Relaxed structures: amorphous In54Sn24Hf17Al5 oxide

A learned potential made each cell by melting and quenching, and DFT then relaxed it at 0 K.

A cell of the glass, with its volume free (Al2Hf6In20O63Sn9), relaxed in r2SCAN+rVV10:
100
Lattice="10.9203 0 0 0 10.9203 0 0 0 10.9203" pbc="T T T"
O 6.496 4.403 0.122
O 1.526 8.666 0.245
Hf 0.348 5.545 0.416
In 8.545 8.362 0.545
O 2.374 6.031 0.687
In 5.941 6.313 0.934
In 2.642 1.35 0.975
O 3.649 3.24 0.955
In 5.512 10.414 0.962
Hf 5.584 2.904 1.118
O 10.196 6.978 1.449
O 10.117 9.696 1.393
O 9.806 2.093 1.468
O 4.58 1.017 2.085
O 7.394 7.38 2.119
Sn 0.706 8.445 2.135
O 0.778 4.669 2.262
In 2.929 4.782 2.299
In 9.121 0.328 2.385
O 7.269 10.275 2.391
O 5.054 5.292 2.46
O 4.814 9.044 2.499
O 1.432 1.849 2.677
O 2.067 9.778 2.791
O 6.363 2.699 2.912
Sn 10.686 3.12 2.913
O 8.984 4.37 3.084
O 2.066 7.06 3.161
In 9.005 6.461 3.371
Sn 6.514 8.721 3.561
O 10.607 7.926 3.846
O 8.632 1.735 3.935
Sn 3.382 8.434 3.899
In 5.382 1.025 4.035
O 10.417 10.757 4.057
In 1.859 0.487 4.236
Sn 7.611 3.452 4.277
O 3.547 4.383 4.256
Al 5.051 5.498 4.335
O 5.104 7.334 4.386
O 6.875 5.293 4.699
O 8.003 7.992 4.653
O 3.576 1.637 4.861
O 10.892 3.055 4.903
O 6.137 10.217 4.961
In 0.911 6.674 5.163
O 3.021 9.891 5.213
O 9.672 5.93 5.365
In 9.712 9.111 5.396
Sn 9.918 1.31 5.462
O 6.07 2.604 5.525
O 2.838 7.324 5.695
O 0.837 0.784 6.092
Hf 3.916 3.181 6.061
O 8.568 2.984 6.223
O 4.698 5.072 6.184
O 8.912 10.81 6.369
In 7.619 6.415 6.499
O 0.344 8.249 6.54
In 10.189 4.313 6.634
O 1.064 5.385 6.843
In 7.076 9.989 6.852
In 2.116 9.504 7.053
Hf 3.992 6.651 7.185
O 8.385 8.299 7.219
Sn 6.895 2.842 7.445
O 2.484 3.114 7.444
O 5.85 7.298 7.386
O 3.166 0.376 7.719
O 4.955 2.507 7.892
O 6.844 4.806 7.862
In 1.341 1.34 8.089
O 9.221 5.682 8.08
O 5.448 9.795 8.127
O 6.961 0.864 8.156
O 10.901 3.034 8.239
In 10.241 7.527 8.234
O 3.106 8.192 8.338
O 0.674 10.261 8.35
Sn 1.647 4.542 8.596
Hf 4.748 0.621 8.771
O 3.329 5.646 8.822
O 8.101 2.886 9.19
In 6.139 8.185 9.258
O 0.833 6.423 9.48
Sn 7.957 4.908 9.604
Al 7.739 1.194 9.745
O 9.736 8.589 9.844
O 9.312 0.674 10.171
Hf 2.731 7.367 10.157
In 10.354 2.548 10.348
O 7.437 6.783 10.258
In 0.071 10.186 10.303
O 1.15 1.14 10.417
O 1.2 3.862 10.433
O 3.936 0.17 10.545
O 6.954 9.555 10.623
O 4.701 7.538 10.687
O 6.343 1.447 10.816
O 9.565 4.585 10.778

A cell of the glass, with its volume free (Al2Hf6In20O63Sn9), relaxed in r2SCAN+rVV10:
100
Lattice="10.9285 0 0 0 10.9285 0 0 0 10.9285" pbc="T T T"
O 4.86 3.496 0.046
In 5.653 9.785 0.009
O 2.112 8.644 0.084
O 2.012 1.919 0.445
O 10.608 3.511 0.352
In 9.889 8.263 0.564
O 9.453 0.935 0.799
O 5.07 7.886 0.842
O 7.529 2.739 0.933
O 3.745 10.605 0.853
In 8.829 4.502 1.075
O 8.026 7.694 1.167
Hf 3.144 7.416 1.322
O 7.094 10.501 1.461
Sn 0.25 2.003 1.582
O 0.876 0.059 1.78
O 6.581 5.205 1.756
O 4.524 1.747 1.871
Sn 5.768 3.332 1.892
Sn 8.139 1.159 2.322
O 1.552 7.491 2.609
O 10.001 8.615 2.679
O 3.702 6.041 2.767
Sn 4.086 10.864 2.815
O 9.797 5.111 2.851
O 3.605 8.846 2.923
In 7.722 8.982 2.87
O 9.685 2.372 3.001
O 1.119 3.307 3.011
O 6.832 2.295 3.345
In 0.52 9.988 3.522
In 5.684 6.014 3.584
In 10.798 6.806 3.561
O 8.731 10.734 3.705
Al 10.465 3.743 3.789
O 4.857 3.868 3.77
In 2.796 4.306 3.781
O 5.755 10.346 3.769
O 2.562 0.447 3.921
O 7.091 7.48 4.133
Hf 2.881 7.701 4.406
O 1.644 5.857 4.738
O 7.081 4.877 4.829
O 0.171 0.613 4.895
O 1.071 8.551 4.959
Sn 6.33 3.013 5.191
O 4.339 6.53 5.24
Al 1.813 1.235 5.304
O 9.695 6.974 5.325
O 10.528 3.98 5.502
Hf 9.091 0.429 5.628
O 2.315 3.018 5.553
O 5.037 1.5 5.651
O 3.68 9.22 5.734
Sn 5.413 10.429 5.723
O 8.074 2.179 5.781
Sn 7.872 6.433 5.789
O 7.36 10.251 6.128
In 1.278 4.837 6.587
In 10.839 8.146 6.658
O 2.607 0.757 6.826
O 9.623 9.781 6.787
O 6.576 7.433 6.938
O 5.624 3.68 7.036
In 3.776 2.6 7.083
In 9.405 3.193 7.129
O 10.181 1.286 7.221
O 8.393 5.125 7.336
In 4.612 6.665 7.29
O 3.173 5.004 7.6
O 0.648 6.55 7.713
Sn 3.165 9.908 7.716
O 5.245 10.104 7.689
Hf 7.518 9.086 7.928
O 1.136 9.428 7.994
O 9.029 7.768 8.114
O 0.075 4.096 8.292
O 3.37 7.96 8.345
Sn 10.406 10.65 8.5
In 6.878 4.314 8.656
O 8.169 2.776 8.837
In 9.744 5.938 8.869
O 8.428 10.618 9
O 3.125 2.77 9.115
O 5.51 5.789 9.17
In 1.606 7.395 9.411
O 3.137 0.033 9.478
O 0.495 0.955 9.641
O 6.63 8.534 9.628
In 0.984 2.92 9.682
In 3.757 4.741 9.665
O 5.843 0.848 10.199
In 7.924 1.293 10.22
O 8.122 5.367 10.221
O 10.763 9.597 10.262
O 10.792 6.687 10.494
Hf 4.032 1.571 10.722
O 2.697 6.046 10.763
Hf 1.619 10.568 10.84
In 6.599 6.762 10.874

A cell of the glass, with its volume free (Al2Hf7In20O65Sn9), relaxed in r2SCAN+rVV10:
103
Lattice="10.9517 0 0 0 10.9517 0 0 0 10.9517" pbc="T T T"
O 8.833 5.815 0.026
In 6.025 9.688 0.045
Al 6.893 2.465 0.247
O 1.739 1.614 0.419
Hf 6.844 5.881 0.619
Hf 10.691 6.215 0.589
O 4.235 10.63 0.596
O 10.139 10.857 0.614
O 7.09 0.643 0.714
O 6.723 7.945 1.011
In 3.773 1.666 1.246
O 3.614 7.706 1.293
O 2.875 3.704 1.376
O 1.467 9.755 1.41
Sn 0.954 3.218 1.552
O 7.363 3.524 1.568
In 3.443 5.667 1.81
O 5.423 5.176 2.03
O 10.627 7.524 2.097
In 3.413 9.586 2.246
In 10.444 9.563 2.15
O 10.833 4.961 2.293
O 10.364 2.25 2.427
O 7.903 5.894 2.517
In 7.05 0.41 2.795
In 9.059 3.971 2.814
O 5.342 1.719 2.875
In 7.491 7.966 2.929
O 2.971 0.626 3.073
O 5.746 9.676 3.082
O 8.511 9.849 3.055
Hf 6.071 3.673 3.208
O 2.14 5.889 3.416
O 7.898 2.265 3.72
O 1.614 2.942 3.722
O 4.177 3.661 3.935
In 0.04 6.437 3.934
In 0.377 1.369 4.124
O 0.024 10.247 4.061
O 3.351 8.791 4.248
O 9.131 7.575 4.459
Hf 3.913 1.571 4.598
Sn 2.511 4.417 4.699
O 6.504 4.894 4.72
O 9.508 5.007 4.804
O 6.548 7.693 4.834
Sn 5.18 9.155 4.967
In 9.295 9.445 5.279
In 1.683 9.6 5.26
O 5.904 2.444 5.442
O 0.975 7.608 5.396
O 4.771 0.069 5.535
Hf 7.866 6.224 5.543
O 1.881 0.747 5.645
Hf 7.878 1.855 5.709
O 7.661 10.7 5.699
O 10.036 1.86 5.777
O 3.728 5.667 5.87
O 1.098 5 5.959
O 3.442 2.967 6.215
Sn 5.251 4.254 6.242
O 8.066 3.712 6.547
In 10.268 4.022 6.586
O 10.762 9.842 6.724
Sn 2.152 6.678 6.766
O 5.293 8.95 7.04
O 6.411 5.755 7.061
O 8.641 7.326 7.107
O 2.401 8.845 7.131
In 0.463 0.954 7.352
In 6.575 10.636 7.583
O 7.695 1.465 7.752
O 0.55 2.98 7.927
In 3.599 2.115 8.136
O 5.473 3.457 8.148
O 0.731 6.449 8.178
In 5.513 7.185 8.201
O 3.453 6.68 8.365
In 0.295 8.656 8.395
Sn 3.509 9.893 8.422
O 4.835 0.431 8.455
Sn 7.66 3.434 8.538
O 9.265 4.761 8.461
O 2.233 0.556 8.629
Hf 8.806 6.651 8.997
O 10.693 10.85 9.101
In 1.248 4.509 9.236
O 3.167 3.765 9.279
O 7.402 9.903 9.365
O 6.973 6.929 9.608
O 4.657 8.68 9.613
O 1.996 9.096 9.735
Al 4.833 4.108 9.895
O 10.192 7.765 9.974
In 8.788 0.323 10.08
O 8.3 2.33 10.106
O 6.689 4.298 10.132
Sn 3.209 7.353 10.319
O 4.636 5.779 10.588
Sn 1.073 10.828 10.712
O 5.124 2.577 10.868
O 0.116 4.152 10.908
O 1.7 6.175 10.857

A cell of the glass, with its volume free (Al2Hf6In20O63Sn9), relaxed in r2SCAN+rVV10:
100
Lattice="10.7969 0 0 0 10.7969 0 0 0 10.7969" pbc="T T T"
Hf 9.536 5.089 0.132
In 5.466 0.064 0.275
Sn 0.66 2.132 0.324
Hf 8.983 10.407 0.309
O 1.78 0.395 0.636
In 3.644 2.698 0.721
In 7.329 2.789 0.697
O 7.535 5.873 0.739
O 3.418 8.815 0.654
O 0.438 4.188 0.864
In 5.311 5.398 0.933
O 3.214 4.861 1.19
O 9.935 1.217 1.288
O 10.21 6.523 1.415
O 5.065 1.648 1.787
O 5.873 9.586 1.821
O 8.823 3.877 1.882
O 0.69 9.181 1.897
O 1.87 2.386 1.997
O 8.672 9.448 2.013
Sn 4.427 8.349 2.377
O 6.123 4.055 2.484
Sn 10.042 8.017 2.634
In 1.235 0.33 2.747
O 7.533 1.612 2.688
In 1.605 4.441 2.714
O 5.084 6.541 2.66
In 7.756 5.491 3.029
Al 5.901 2.268 3.229
In 7.113 10.241 3.389
Hf 9.262 2.579 3.508
O 2.906 8.99 3.511
O 8.581 7.282 3.801
O 3.228 3.811 3.91
O 0.967 6.109 3.915
O 10.367 0.82 3.979
O 2.7 0.825 4.201
O 0.428 3.279 4.193
In 4.84 4.952 4.349
O 5.384 8.895 4.346
O 5.635 0.725 4.372
O 8.815 4.365 4.525
O 10.738 8.552 4.504
O 5.884 3.139 4.788
O 6.623 5.995 4.934
Hf 1.812 7.785 4.899
O 8.349 9.934 5.036
Sn 3.941 10.266 4.961
O 3.563 6.674 5.06
O 8.279 1.848 5.196
In 2.254 2.548 5.232
Al 9.382 0.502 5.413
In 10.759 4.91 5.491
Hf 9.038 8.127 5.726
In 5.528 7.48 5.936
O 2.282 9.48 5.984
Sn 6.303 1.797 6.188
O 1.863 4.213 6.519
In 7.742 5.036 6.451
O 9.458 6.257 6.504
O 4.811 4.906 6.558
O 1.381 6.818 6.717
O 4.887 10.603 6.711
O 7.278 8.222 6.844
O 10.089 0.739 6.972
Sn 3.132 5.836 7.013
O 9.999 3.534 7.097
O 2.13 1.42 7.21
O 10.256 8.755 7.215
O 7.229 3.299 7.389
In 0.886 10.32 7.446
O 4.796 2.261 7.526
O 4.145 7.598 7.463
O 7.469 0.821 7.575
In 6.841 9.784 8.106
Hf 8.935 2.265 8.164
In 1.059 3.166 8.172
Sn 3.792 0.628 8.275
O 6.768 5.829 8.305
In 10.774 7.031 8.343
In 5.4 4.132 8.466
O 3.496 5.295 8.924
O 2.383 9.958 8.895
O 0.3 5.06 9.179
O 5.093 9.861 9.205
O 10.602 1.78 9.318
In 3.858 8.095 9.414
O 9.192 6.651 9.609
Sn 7.272 7.048 9.826
O 1.69 7.475 9.827
O 8.611 3.473 9.898
O 7.684 9.041 9.904
O 2.139 3.041 9.973
O 10.468 9.698 10.013
O 4.166 1.292 10.084
In 1.982 5.305 10.369
O 5.56 3.68 10.533
O 5.366 7.113 10.493
O 7.426 0.844 10.613
Sn 1.484 9.335 10.795

A cell of the glass, with its volume free (AlHf7In21O65Sn9), relaxed in r2SCAN+rVV10:
103
Lattice="10.9237 0 0 0 10.9237 0 0 0 10.9237" pbc="T T T"
In 9.747 7.378 0.091
O 4.192 7.837 0.147
O 2.334 1.595 0.183
O 9.478 1.965 0.159
Al 7.076 5.186 0.291
O 7.084 9.54 0.581
Hf 2.186 3.61 0.708
O 7.748 6.737 0.968
O 2.468 9.601 1.007
O 4.587 0.36 1.13
O 4.17 2.943 1.133
Hf 9.824 3.766 1.182
O 5.529 5.354 1.289
Hf 3.698 6.265 1.253
O 7.394 3.582 1.363
O 0.468 0.447 1.583
O 9.997 5.784 1.622
O 1.652 7.046 1.559
O 9.753 8.655 1.738
Sn 2.656 0.466 1.892
O 0.742 3.465 2.076
In 6.348 10.755 2.129
Sn 5.582 3.608 2.323
O 8.303 0.545 2.429
O 2.816 4.835 2.471
Sn 10.056 10.399 2.739
Sn 2.299 8.487 2.76
In 8.612 7.286 2.942
O 4.066 7.433 2.883
In 0.686 5.766 2.974
O 9.521 3.315 3.149
O 6.08 1.876 3.361
O 2.554 1.591 3.523
O 3.483 9.972 3.547
O 0.841 9.62 3.669
Sn 8.254 1.999 3.855
O 6.839 7.053 3.923
In 0.653 2.535 3.98
O 4.975 4.317 4.084
O 6.463 9.977 4.112
O 10.185 0.944 4.215
O 9.215 9.098 4.275
O 10.044 6.544 4.431
O 1.725 7.23 4.367
In 5.131 8.425 4.351
O 1.103 4.517 4.702
In 3.106 5.305 4.728
O 7.398 3.662 4.888
In 4.857 2.434 5.209
Hf 0.073 8.399 5.25
In 2.458 10.83 5.194
In 6.414 5.599 5.263
O 4.502 6.637 5.554
O 8.105 1.146 5.71
In 7.89 9.868 5.742
O 1.239 1.608 5.859
In 10.649 5.286 6.159
O 4.518 9.258 6.248
O 3.818 0.995 6.278
O 9.814 3.193 6.334
O 3.589 3.808 6.269
O 1.396 9.539 6.403
In 10.298 1.006 6.605
O 9.888 9.808 6.743
Sn 7.782 2.979 6.758
O 6.704 7.378 6.839
O 0.187 7.291 6.912
O 5.906 2.254 7.103
O 6.755 4.757 7.23
In 2.177 2.634 7.438
Sn 4.569 7.636 7.428
In 5.213 10.916 7.472
O 7.171 10.364 7.62
O 1.087 4.564 7.765
O 9.307 5.36 7.805
In 4.929 4.107 8.186
O 3.938 5.908 8.18
Sn 7.713 6.397 8.25
Hf 0.418 8.987 8.261
O 0.387 1.788 8.457
O 8.567 2.363 8.489
O 2.621 8.119 8.473
In 10.297 3.692 8.787
In 1.925 6.112 8.941
O 5.216 8.796 8.966
O 3.458 2.878 9.08
O 4.09 0.165 9.223
O 8.3 7.937 9.427
O 1.544 10.199 9.412
O 9.952 10.141 9.518
O 0.319 7.382 9.614
In 7.896 10.138 9.571
O 6.403 5.971 9.708
O 5.911 3.358 9.974
Hf 3.308 9.369 9.974
O 6.603 0.887 10.242
Sn 7.718 2.517 10.289
In 0.294 0.724 10.371
Hf 4.59 1.715 10.4
O 8.603 4.469 10.385
O 0.409 3.916 10.596
O 2.796 5.261 10.656
In 6.253 7.867 10.701

A cell of the glass, with its volume free (Al2Hf6In20O63Sn9), relaxed in r2SCAN+rVV10:
100
Lattice="11.0286 0 0 0 11.0286 0 0 0 11.0286" pbc="T T T"
In 7.6 1.886 0.002
O 0.903 5.333 0.095
O 2.771 1.972 0.234
O 10.619 7.911 0.202
O 5.667 2.683 0.351
In 7.937 6.166 0.366
O 7.433 8.185 0.396
In 4.659 0.912 0.526
In 10.104 3.631 0.61
O 6.507 10.92 0.658
In 3.612 6.871 1.083
O 1.23 10.407 1.08
O 9.584 5.461 1.501
Sn 5.087 4.178 1.556
Sn 0.247 6.604 1.639
O 9.372 10.425 1.638
O 6.869 5.066 1.75
O 1.885 7.756 1.688
O 4.818 8.558 1.692
Hf 1.82 1.2 1.815
O 8.591 2.496 1.771
In 7.564 9.514 1.894
O 0.208 2.523 2.16
O 3.664 0.533 2.399
O 3.885 5.419 2.48
Al 1.272 9.298 2.584
In 9.75 1.04 2.785
O 10.879 8.2 3.021
O 5.499 3.029 3.152
O 2.409 2.609 3.334
O 0.72 0.008 3.368
In 7.944 4.453 3.43
O 0.5 5.423 3.389
In 4.569 9.498 3.47
O 6.989 8.956 3.768
O 2.506 9.287 3.884
Hf 0.689 3.496 4.017
O 8.908 6.305 4.025
Hf 4.247 1.835 4.056
O 5.445 0.238 4.215
O 9.548 3.442 4.405
O 8.804 0.556 4.537
Sn 10.657 6.992 4.581
O 6.478 5.478 4.69
Al 1.242 0.311 5.037
In 7.157 10.573 5.149
O 0.208 1.766 5.203
In 7.514 7.219 5.232
O 2.806 1.022 5.447
O 4.632 8.526 5.362
O 1.353 6.812 5.561
O 1.667 3.945 5.782
Sn 9.301 1.973 5.896
O 4.477 2.984 5.869
O 9.873 8.239 5.886
In 2.582 8.486 5.867
In 5.2 5.106 6.184
O 1.074 10.037 6.193
O 7.386 2.351 6.282
O 7.374 8.863 6.469
Sn 2.719 2.508 6.888
O 3.54 6.2 7.039
O 6.146 11.019 6.981
Sn 1.697 5.505 7.091
O 8.304 6.052 7.062
Sn 5.401 9.033 7.153
O 9.607 0.236 7.299
O 5.831 7.031 7.437
Hf 10.657 9.252 7.38
Hf 5.871 2.13 7.563
O 9.891 2.835 7.616
O 3.467 9.446 7.626
O 1.447 1.395 7.95
O 5.627 4.102 8.005
O 3.962 1.373 8.115
O 0.923 7.882 8.057
O 0.119 5.214 8.192
O 2.637 4.027 8.295
In 9.026 4.571 8.358
Sn 7.675 7.363 8.494
In 7.86 10.699 8.56
O 9.103 8.912 8.723
Sn 10.669 1.387 8.828
Hf 2.719 10.871 8.767
O 6.442 9.137 8.944
O 6.833 1.41 9.132
In 4.717 5.784 9.087
O 0.619 10.471 9.19
O 9.125 6.309 9.613
In 0.121 6.774 9.596
O 6.604 6.226 9.81
O 9.266 0.548 10.084
O 8.574 3.642 10.201
O 4.019 7.487 10.157
O 0.328 2.589 10.303
In 2.166 3.738 10.312
O 3.93 10.496 10.263
In 5.447 8.935 10.763
O 3.928 4.809 10.858
In 10.498 9.95 10.964
